Relaxed point defects in Zr4Ta9C11 (P-3m1)

Each is one defect in a periodic cell, named by the atoms that it adds and removes. Nearby atoms may have rearranged, and its site needn't be the most stable one. Unless it was free, the lattice is the bulk crystal's, which may come from another functional.

Cu in place of one Zr atom (C77CuTa63Zr27), relaxed in r2SCAN:
168
Lattice="-7.9841 -2.7658 0 6.3873 -5.5315 0 0 0 33.654" pbc="T T T"
Ta -1.591 -8.254 0.023
Ta -3.157 -5.555 0.023
Ta -0.037 -5.548 0.023
C 0.015 -7.387 1.211
C -1.592 -4.591 1.211
C 4.774 -4.615 1.211
C -4.78 -4.614 1.265
C 1.59 -4.613 1.265
C -3.192 -1.843 1.264
C 0.002 -1.833 1.265
Zr 1.554 -6.457 2.642
Zr -6.404 -3.65 2.647
Zr -3.166 -3.723 2.642
Zr -0.021 -3.721 2.647
Zr 3.236 -3.689 2.647
Zr -1.577 -0.88 2.642
Cu -1.596 -6.453 3.247
C -3.224 -5.51 4.115
C 0.035 -5.513 4.115
C 3.204 -5.528 4.075
C -4.795 -2.759 4.075
C -1.598 -2.773 4.075
C 1.598 -2.765 4.078
C 0 -0.037 4.115
Ta -0.003 -7.369 5.341
Ta -1.598 -4.615 5.341
Ta 4.799 -4.607 5.341
Ta -3.192 -1.843 5.341
Ta -4.795 -4.604 5.354
Ta 1.606 -4.606 5.354
Ta 0 -1.851 5.354
C -1.595 -6.453 6.592
C 1.602 -6.453 6.593
C -6.381 -3.689 6.591
C -3.194 -3.684 6.593
C 0.001 -3.682 6.591
C 3.191 -3.689 6.591
C -1.597 -0.924 6.593
Zr -3.191 -5.529 8.008
Zr 0.002 -5.533 8.008
Zr 3.197 -5.533 8.014
Zr 6.387 -5.53 8.008
Zr -4.788 -2.762 8.014
Zr -1.598 -2.765 8.014
Zr 1.598 -2.765 8.023
C 0.001 -7.375 9.466
C -4.79 -4.609 9.467
C -1.595 -4.609 9.466
C 1.599 -4.608 9.467
C 4.792 -4.608 9.466
C -3.192 -1.843 9.464
C 0.002 -1.843 9.467
Ta -1.595 -6.453 10.614
Ta 1.598 -6.452 10.618
Ta -6.385 -3.685 10.617
Ta -3.192 -3.688 10.618
Ta 0 -3.687 10.616
Ta 3.196 -3.688 10.616
Ta -1.595 -0.921 10.618
Ta -3.192 -5.53 13.059
Ta 0.002 -5.531 13.059
Ta 3.195 -5.531 13.059
Ta -7.983 -2.765 13.059
Ta -4.789 -2.765 13.059
Ta -1.596 -2.765 13.059
Ta 1.598 -2.765 13.059
C 0.001 -7.375 14.246
C -4.789 -4.609 14.246
C -1.595 -4.609 14.246
C 1.598 -4.609 14.246
C 4.792 -4.609 14.246
C -3.192 -1.843 14.246
C 0.001 -1.843 14.246
Ta -1.596 -6.453 15.518
Ta 1.598 -6.453 15.519
Ta -6.386 -3.687 15.519
Ta -3.192 -3.687 15.519
Ta 0.001 -3.687 15.519
Ta 3.195 -3.687 15.519
Ta -1.596 -0.921 15.519
C -3.192 -5.531 16.827
C 0.001 -5.531 16.827
C 3.195 -5.531 16.826
C -7.983 -2.765 16.827
C -4.789 -2.765 16.826
C -1.596 -2.765 16.826
C 1.598 -2.765 16.826
Ta 0.001 -7.375 18.133
Ta -4.789 -4.609 18.133
Ta -1.596 -4.609 18.133
Ta 1.598 -4.609 18.133
Ta 4.792 -4.609 18.133
Ta -3.192 -1.843 18.133
Ta 0.001 -1.844 18.133
C -1.596 -6.453 19.405
C 1.598 -6.453 19.406
C -6.386 -3.687 19.406
C -3.192 -3.687 19.406
C 0.001 -3.687 19.406
C 3.195 -3.687 19.406
C -1.596 -0.921 19.406
Ta -3.192 -5.531 20.593
Ta 0.001 -5.531 20.593
Ta 3.195 -5.531 20.593
Ta -7.982 -2.765 20.593
Ta -4.789 -2.765 20.593
Ta -1.595 -2.765 20.593
Ta 1.598 -2.765 20.593
Ta 0.001 -7.374 23.035
Ta -4.789 -4.608 23.034
Ta -1.595 -4.609 23.035
Ta 1.598 -4.609 23.034
Ta 4.792 -4.609 23.035
Ta -3.192 -1.843 23.034
Ta 0.001 -1.843 23.034
C -1.595 -6.453 24.185
C 1.599 -6.452 24.184
C -6.385 -3.687 24.184
C -3.193 -3.687 24.184
C 0.002 -3.687 24.184
C 3.195 -3.687 24.184
C -1.595 -0.921 24.184
Zr -3.192 -5.531 25.641
Zr 0.001 -5.53 25.641
Zr 3.195 -5.531 25.639
Zr -7.982 -2.764 25.641
Zr -4.789 -2.765 25.639
Zr -1.595 -2.765 25.639
Zr 1.598 -2.765 25.64
C 0.003 -7.374 27.058
C -4.789 -4.609 27.058
C -1.596 -4.608 27.058
C 1.599 -4.608 27.058
C 4.792 -4.61 27.058
C -3.192 -1.843 27.06
C 0.002 -1.843 27.058
Ta -1.595 -6.452 28.305
Ta 1.595 -6.451 28.295
Ta -6.382 -3.686 28.301
Ta -3.191 -3.69 28.295
Ta -0.001 -3.684 28.301
Ta 3.194 -3.69 28.301
Ta -1.592 -0.918 28.295
C -1.597 -8.295 29.563
C -3.19 -5.529 29.563
C 0.002 -5.533 29.563
C 3.193 -5.528 29.562
C -4.79 -2.768 29.562
C -1.592 -2.764 29.562
C 1.598 -2.765 29.566
Zr 0.003 -7.376 31.001
Zr -4.782 -4.619 30.991
Zr -1.594 -4.607 31.001
Zr 1.587 -4.609 30.991
Zr 4.79 -4.609 31.001
Zr -3.192 -1.843 30.971
Zr 0.007 -1.832 30.991
C -1.595 -6.452 32.385
C 1.601 -6.454 32.38
C -6.378 -3.692 32.383
C -3.192 -3.683 32.38
C 0.002 -3.677 32.383
C 3.187 -3.692 32.383
C -1.598 -0.923 32.38
Ta 3.157 -5.542 33.63
Ta -4.76 -2.792 33.63
Ta 1.598 -2.765 33.649
Ta -1.586 -2.726 33.63

Cu in place of one Ta atom (C77CuTa62Zr28), relaxed in r2SCAN:
168
Lattice="-7.9841 -2.7658 0 6.3873 -5.5315 0 0 0 33.654" pbc="T T T"
Ta -3.191 -5.531 0.003
Ta 0.002 -5.531 0.003
Ta 3.195 -5.531 0.003
Ta -7.983 -2.765 0.003
Ta -4.789 -2.766 0.003
Ta -1.596 -2.764 0.003
Ta 1.598 -2.765 0.003
C 0.002 -7.374 1.267
C -4.789 -4.608 1.268
C -1.595 -4.609 1.268
C 1.598 -4.609 1.266
C 4.791 -4.609 1.267
C -3.192 -1.843 1.268
C 0.002 -1.844 1.267
Zr -1.595 -6.453 2.662
Zr 1.599 -6.453 2.663
Zr -6.386 -3.687 2.662
Zr -3.192 -3.687 2.662
Zr 0.001 -3.688 2.663
Zr 3.195 -3.686 2.663
Zr -1.595 -0.921 2.662
C -3.192 -5.531 4.092
C 0.001 -5.531 4.092
C 3.195 -5.531 4.092
C -7.983 -2.765 4.091
C -4.789 -2.765 4.092
C -1.595 -2.765 4.092
C 1.598 -2.765 4.092
Ta 0.001 -7.374 5.355
Ta -4.789 -4.608 5.358
Ta -1.597 -4.609 5.358
Ta 1.598 -4.609 5.359
Ta 4.791 -4.61 5.355
Ta -3.192 -1.844 5.358
Ta 0.002 -1.844 5.355
C -1.596 -6.453 6.601
C 1.599 -6.451 6.599
C -6.386 -3.686 6.601
C -3.192 -3.687 6.599
C 0.003 -3.688 6.599
C 3.193 -3.687 6.599
C -1.594 -0.922 6.601
Zr -3.191 -5.532 8.021
Zr 0.002 -5.531 8.023
Zr 3.195 -5.53 8.023
Zr -7.983 -2.765 8.012
Zr -4.791 -2.765 8.021
Zr -1.594 -2.764 8.021
Zr 1.598 -2.765 8.023
C 0.009 -7.367 9.478
C -4.793 -4.601 9.485
C -1.6 -4.616 9.486
C 1.598 -4.609 9.472
C 4.782 -4.606 9.478
C 0.004 -1.853 9.478
C -3.183 -1.843 9.486
Ta -1.6 -6.455 10.623
Ta 1.591 -6.451 10.628
Ta -6.385 -3.681 10.623
Ta -3.192 -3.687 10.624
Ta 0.007 -3.682 10.628
Ta 3.197 -3.694 10.628
Ta -1.591 -0.924 10.623
Cu 0 0 12.858
Ta -3.176 -5.564 13.071
Ta 0 -5.575 13.07
Ta 3.234 -5.51 13.07
Ta -4.826 -2.763 13.071
Ta -1.575 -2.734 13.071
Ta 1.56 -2.741 13.07
C -4.794 -4.605 14.23
C -1.596 -4.615 14.23
C 1.598 -4.609 14.229
C -3.187 -1.84 14.23
C 0.039 -7.357 14.267
C 4.758 -4.585 14.268
C -0.002 -1.884 14.268
Ta -1.601 -6.495 15.477
Ta -6.42 -3.661 15.477
Ta -3.192 -3.687 15.507
Ta -1.556 -0.904 15.478
Ta 1.682 -6.427 15.552
Ta -0.019 -3.772 15.552
Ta 3.132 -3.627 15.553
C -3.192 -5.526 16.819
C 0 -5.543 16.832
C 3.207 -5.525 16.832
C -7.983 -2.765 16.811
C -4.785 -2.767 16.819
C -1.6 -2.767 16.819
C 1.588 -2.757 16.832
Ta 0 -7.359 18.11
Ta -4.793 -4.594 18.126
Ta -1.606 -4.619 18.126
Ta 1.598 -4.609 18.138
Ta 4.779 -4.617 18.11
Ta -3.178 -1.847 18.126
Ta 0.016 -1.85 18.11
C -1.597 -6.458 19.401
C 1.597 -6.457 19.404
C -6.39 -3.682 19.401
C -3.192 -3.687 19.404
C -0.002 -3.683 19.404
C 3.2 -3.685 19.404
C -1.589 -0.92 19.401
Ta -3.193 -5.528 20.585
Ta 0.004 -5.53 20.597
Ta 3.194 -5.529 20.597
Ta -7.983 -2.765 20.587
Ta -4.786 -2.765 20.585
Ta -1.597 -2.767 20.585
Ta 1.597 -2.767 20.597
Ta 0.001 -7.374 23.033
Ta -4.789 -4.609 23.03
Ta -1.595 -4.608 23.031
Ta 1.598 -4.609 23.031
Ta 4.792 -4.609 23.033
Ta -3.193 -1.843 23.031
Ta 0.002 -1.843 23.033
C -1.595 -6.452 24.186
C 1.598 -6.453 24.185
C -6.386 -3.687 24.186
C -3.192 -3.687 24.187
C 0.001 -3.686 24.185
C 3.196 -3.687 24.185
C -1.596 -0.921 24.186
Zr -3.192 -5.53 25.64
Zr 0.002 -5.531 25.641
Zr 3.195 -5.53 25.641
Zr -7.983 -2.765 25.642
Zr -4.788 -2.765 25.64
Zr -1.596 -2.765 25.64
Zr 1.598 -2.765 25.641
C 0.002 -7.375 27.062
C -4.789 -4.608 27.061
C -1.596 -4.609 27.061
C 1.598 -4.609 27.062
C 4.792 -4.609 27.062
C -3.192 -1.843 27.061
C 0.001 -1.843 27.062
Ta -1.596 -6.452 28.307
Ta 1.598 -6.452 28.306
Ta -6.385 -3.686 28.306
Ta -3.192 -3.687 28.306
Ta 0.002 -3.687 28.306
Ta 3.195 -3.687 28.306
Ta -1.595 -0.922 28.306
C -3.192 -5.531 29.57
C 0.001 -5.531 29.569
C 3.195 -5.531 29.569
C -7.983 -2.765 29.569
C -4.789 -2.765 29.57
C -1.595 -2.765 29.57
C 1.598 -2.765 29.569
Zr 0.001 -7.374 30.999
Zr -4.789 -4.609 30.999
Zr -1.596 -4.609 30.999
Zr 1.598 -4.609 30.998
Zr 4.792 -4.609 31
Zr -3.192 -1.843 30.999
Zr 0.002 -1.843 30.999
C -1.595 -6.453 32.395
C 1.598 -6.453 32.395
C -6.386 -3.687 32.395
C -3.192 -3.687 32.394
C 0.002 -3.687 32.395
C 3.195 -3.687 32.395
C -1.595 -0.921 32.395

Cu in place of one C atom (C76CuTa63Zr28), relaxed in r2SCAN:
168
Lattice="-7.9841 -2.7658 0 6.3873 -5.5315 0 0 0 33.654" pbc="T T T"
Ta -3.193 -5.532 0
Ta -0.001 -5.532 0
Ta 3.194 -5.532 0
Ta -4.791 -2.766 0
Ta -1.596 -2.765 0
Ta 1.597 -2.765 0
Ta 0 0 0
C 0 -7.375 1.26
C -4.791 -4.61 1.26
C -1.597 -4.61 1.26
C 1.597 -4.61 1.26
C 4.79 -4.609 1.26
C -3.194 -1.844 1.26
C 0 -1.845 1.26
Zr -1.597 -6.454 2.653
Zr 1.597 -6.454 2.654
Zr -6.388 -3.687 2.653
Zr -3.194 -3.688 2.653
Zr 0 -3.688 2.654
Zr 3.194 -3.688 2.654
Zr -1.596 -0.922 2.653
C -3.193 -5.531 4.078
C 0 -5.531 4.078
C 3.193 -5.531 4.078
C -4.79 -2.766 4.078
C -1.597 -2.766 4.078
C 1.597 -2.766 4.078
C 0 0 4.078
Ta 0 -7.376 5.339
Ta -4.791 -4.608 5.338
Ta -1.598 -4.611 5.338
Ta 1.597 -4.61 5.339
Ta 4.791 -4.609 5.339
Ta -3.192 -1.844 5.338
Ta -0.001 -1.844 5.339
C -1.598 -6.454 6.582
C 1.597 -6.453 6.58
C -6.387 -3.687 6.582
C -3.194 -3.688 6.582
C 0 -3.688 6.58
C 3.193 -3.688 6.58
C -1.596 -0.923 6.582
Zr -3.193 -5.531 7.997
Zr 0 -5.532 7.998
Zr 3.194 -5.531 7.998
Zr -4.79 -2.766 7.997
Zr -1.597 -2.766 7.997
Zr 1.596 -2.765 7.998
Zr 0 0 7.999
C -4.792 -4.609 9.447
C -1.597 -4.611 9.447
C 1.597 -4.61 9.446
C -3.192 -1.843 9.447
C 0 -7.376 9.452
C 4.791 -4.609 9.452
C -0.001 -1.843 9.452
Ta -1.598 -6.454 10.605
Ta 1.598 -6.451 10.6
Ta -6.388 -3.687 10.605
Ta -3.194 -3.688 10.597
Ta 0.001 -3.69 10.6
Ta 3.191 -3.688 10.6
Ta -1.596 -0.922 10.605
Ta -3.203 -5.532 13.024
Ta 0.013 -5.534 13.023
Ta 3.189 -5.518 13.023
Ta -4.786 -2.757 13.024
Ta -1.592 -2.774 13.024
Ta 1.588 -2.776 13.023
Ta 0 0 13.079
C 0.005 -7.375 14.233
C -4.774 -4.62 14.201
C -1.596 -4.59 14.201
C 1.597 -4.61 14.23
C 4.788 -4.605 14.233
C -3.211 -1.853 14.201
C -0.002 -1.849 14.233
Ta 1.572 -6.449 15.525
Ta -1.595 -6.313 15.451
Ta -6.266 -3.76 15.451
Ta -3.194 -3.688 15.55
Ta 0.016 -3.669 15.525
Ta 3.202 -3.711 15.525
Ta -1.72 -0.991 15.451
C -3.196 -5.527 16.829
C 0.002 -5.527 16.825
C 3.189 -5.532 16.825
C -4.786 -2.766 16.829
C -1.599 -2.77 16.829
C 1.599 -2.77 16.825
Cu 0 0 16.827
Ta -4.799 -4.586 18.129
Ta -1.613 -4.629 18.129
Ta 1.597 -4.61 18.104
Ta -3.169 -1.848 18.129
Ta 0.123 -7.307 18.203
Ta 4.669 -4.538 18.203
Ta -0.002 -1.985 18.203
C -1.594 -6.449 19.421
C -6.384 -3.692 19.421
C -3.194 -3.688 19.424
C -1.602 -0.922 19.421
C 1.614 -6.445 19.453
C -0.001 -3.707 19.453
C 3.177 -3.677 19.453
Ta -3.184 -5.521 20.631
Ta -0.005 -5.523 20.63
Ta 3.189 -5.54 20.63
Ta -4.786 -2.779 20.631
Ta -1.61 -2.763 20.631
Ta 1.607 -2.766 20.63
Ta 0 0 20.575
Ta -0.001 -7.375 23.049
Ta 4.791 -4.611 23.049
Ta 0.001 -1.843 23.049
Ta -4.788 -4.609 23.054
Ta -1.598 -4.608 23.054
Ta 1.597 -4.61 23.057
Ta -3.195 -1.846 23.054
C -1.596 -6.454 24.202
C 1.595 -6.454 24.207
C -6.388 -3.688 24.202
C -3.194 -3.688 24.208
C 0 -3.686 24.207
C 3.195 -3.689 24.207
C -1.597 -0.921 24.202
Zr -3.193 -5.532 25.656
Zr 0 -5.532 25.657
Zr 3.194 -5.531 25.657
Zr -4.791 -2.766 25.656
Zr -1.597 -2.765 25.656
Zr 1.597 -2.766 25.657
Zr 0 0 25.655
C 0 -7.375 27.072
C -4.79 -4.609 27.074
C -1.597 -4.61 27.074
C 1.597 -4.61 27.072
C 4.79 -4.61 27.072
C -3.194 -1.844 27.074
C 0.001 -1.844 27.072
Ta -1.596 -6.453 28.315
Ta 1.595 -6.453 28.316
Ta -6.388 -3.688 28.315
Ta -3.194 -3.688 28.315
Ta 0.001 -3.687 28.316
Ta 3.194 -3.689 28.316
Ta -1.597 -0.921 28.315
C -3.193 -5.531 29.576
C 0 -5.532 29.576
C 3.193 -5.531 29.576
C -4.79 -2.766 29.576
C -1.597 -2.766 29.576
C 1.597 -2.766 29.576
C 0 0 29.576
Zr -0.001 -7.376 31.001
Zr -4.79 -4.61 31
Zr -1.597 -4.61 31
Zr 1.597 -4.61 31.001
Zr 4.791 -4.61 31.001
Zr -3.194 -1.844 31
Zr 0 -1.843 31.001
C -1.597 -6.453 32.394
C 1.597 -6.454 32.394
C -6.387 -3.688 32.394
C -3.194 -3.688 32.394
C 0 -3.688 32.394
C 3.194 -3.688 32.394
C -1.597 -0.922 32.394
